Relaxed structures: P63/mmc V2GaC(0001) on C2/m As2Te3(100)

16 cells of V2GaC(0001) on 3 of As2Te3(100), with [1-100] along [001]; the film is strained by +3.6% and −0.7% in the plane and −1.1% along its normal. The learned potential PET-MAD placed the film on the substrate, for up to three pairs of terminations. DFT then relaxed up to 6 Å on each side of the interface, with the rest of the substrate held and the rest of the film rigid, and the same atoms of each slab alone.

The strained slab of P63/mmc V2GaC(0001) alone (32 C, 32 Ga and 64 V atoms), relaxed in r2SCAN+rVV10:
128
Lattice="0 10.0225 0 -12.0649 0 0 0 0 24" pbc="T T F"
V -10.76 0.209 6.763
V -7.744 0.209 6.763
V -4.728 0.209 6.763
V -1.711 0.209 6.763
V -9.252 2.714 6.763
V -6.236 2.714 6.763
V -3.22 2.714 6.763
V -0.203 2.714 6.763
V -10.76 5.22 6.763
V -7.744 5.22 6.763
V -4.728 5.22 6.763
V -1.711 5.22 6.763
V -9.252 7.725 6.763
V -6.236 7.725 6.763
V -3.22 7.725 6.763
V -0.203 7.725 6.763
C -9.252 1.029 7.766
C -6.236 1.029 7.766
C -3.22 1.029 7.766
C -0.203 1.029 7.766
C -10.76 3.535 7.766
C -7.744 3.535 7.766
C -4.728 3.535 7.766
C -1.711 3.535 7.766
C -9.252 6.041 7.766
C -6.236 6.041 7.766
C -3.22 6.041 7.766
C -0.203 6.041 7.766
C -10.76 8.546 7.766
C -7.744 8.546 7.766
C -4.728 8.546 7.766
C -1.711 8.546 7.766
V -10.76 1.854 8.881
V -7.744 1.854 8.881
V -4.728 1.854 8.881
V -1.711 1.854 8.881
V -9.252 4.359 8.881
V -6.236 4.359 8.881
V -3.219 4.359 8.881
V -0.203 4.359 8.881
V -10.76 6.865 8.881
V -7.744 6.865 8.881
V -4.728 6.865 8.881
V -1.711 6.865 8.881
V -9.252 9.37 8.881
V -6.236 9.37 8.881
V -3.219 9.37 8.881
V -0.203 9.37 8.881
Ga -10.76 0.162 10.962
Ga -7.744 0.162 10.962
Ga -4.728 0.162 10.962
Ga -1.711 0.162 10.962
Ga -9.252 2.668 10.962
Ga -6.236 2.668 10.962
Ga -3.22 2.668 10.962
Ga -0.203 2.668 10.962
Ga -10.76 5.173 10.962
Ga -7.744 5.173 10.962
Ga -4.728 5.173 10.962
Ga -1.711 5.173 10.962
Ga -9.252 7.679 10.962
Ga -6.236 7.679 10.962
Ga -3.22 7.679 10.962
Ga -0.203 7.679 10.962
V -10.76 1.859 13.019
V -7.744 1.859 13.019
V -4.727 1.859 13.019
V -1.711 1.859 13.019
V -9.252 4.364 13.019
V -6.235 4.364 13.019
V -3.219 4.364 13.019
V -0.203 4.364 13.019
V -10.76 6.87 13.019
V -7.744 6.87 13.019
V -4.727 6.87 13.019
V -1.711 6.87 13.019
V -9.252 9.376 13.019
V -6.235 9.376 13.019
V -3.219 9.376 13.019
V -0.203 9.376 13.019
C -9.252 1.031 14.102
C -6.236 1.031 14.102
C -3.22 1.031 14.102
C -0.203 1.031 14.102
C -10.76 3.537 14.102
C -7.744 3.537 14.102
C -4.728 3.537 14.102
C -1.712 3.537 14.102
C -9.252 6.042 14.102
C -6.236 6.042 14.102
C -3.22 6.042 14.102
C -0.203 6.042 14.102
C -10.76 8.548 14.102
C -7.744 8.548 14.102
C -4.728 8.548 14.102
C -1.712 8.548 14.102
V -10.758 0.204 15.181
V -7.742 0.204 15.181
V -4.726 0.204 15.181
V -1.71 0.204 15.181
V -9.25 2.71 15.181
V -6.234 2.71 15.181
V -3.218 2.71 15.181
V -0.202 2.71 15.181
V -10.758 5.216 15.181
V -7.742 5.216 15.181
V -4.726 5.216 15.181
V -1.71 5.216 15.181
V -9.25 7.721 15.181
V -6.234 7.721 15.181
V -3.218 7.721 15.181
V -0.202 7.721 15.181
Ga -10.756 1.881 17.243
Ga -7.74 1.881 17.243
Ga -4.723 1.881 17.243
Ga -1.707 1.881 17.243
Ga -9.248 4.387 17.243
Ga -6.232 4.387 17.243
Ga -3.215 4.387 17.243
Ga -0.199 4.387 17.243
Ga -10.756 6.892 17.243
Ga -7.74 6.892 17.243
Ga -4.723 6.892 17.243
Ga -1.707 6.892 17.243
Ga -9.248 9.398 17.243
Ga -6.232 9.398 17.243
Ga -3.215 9.398 17.243
Ga -0.199 9.398 17.243
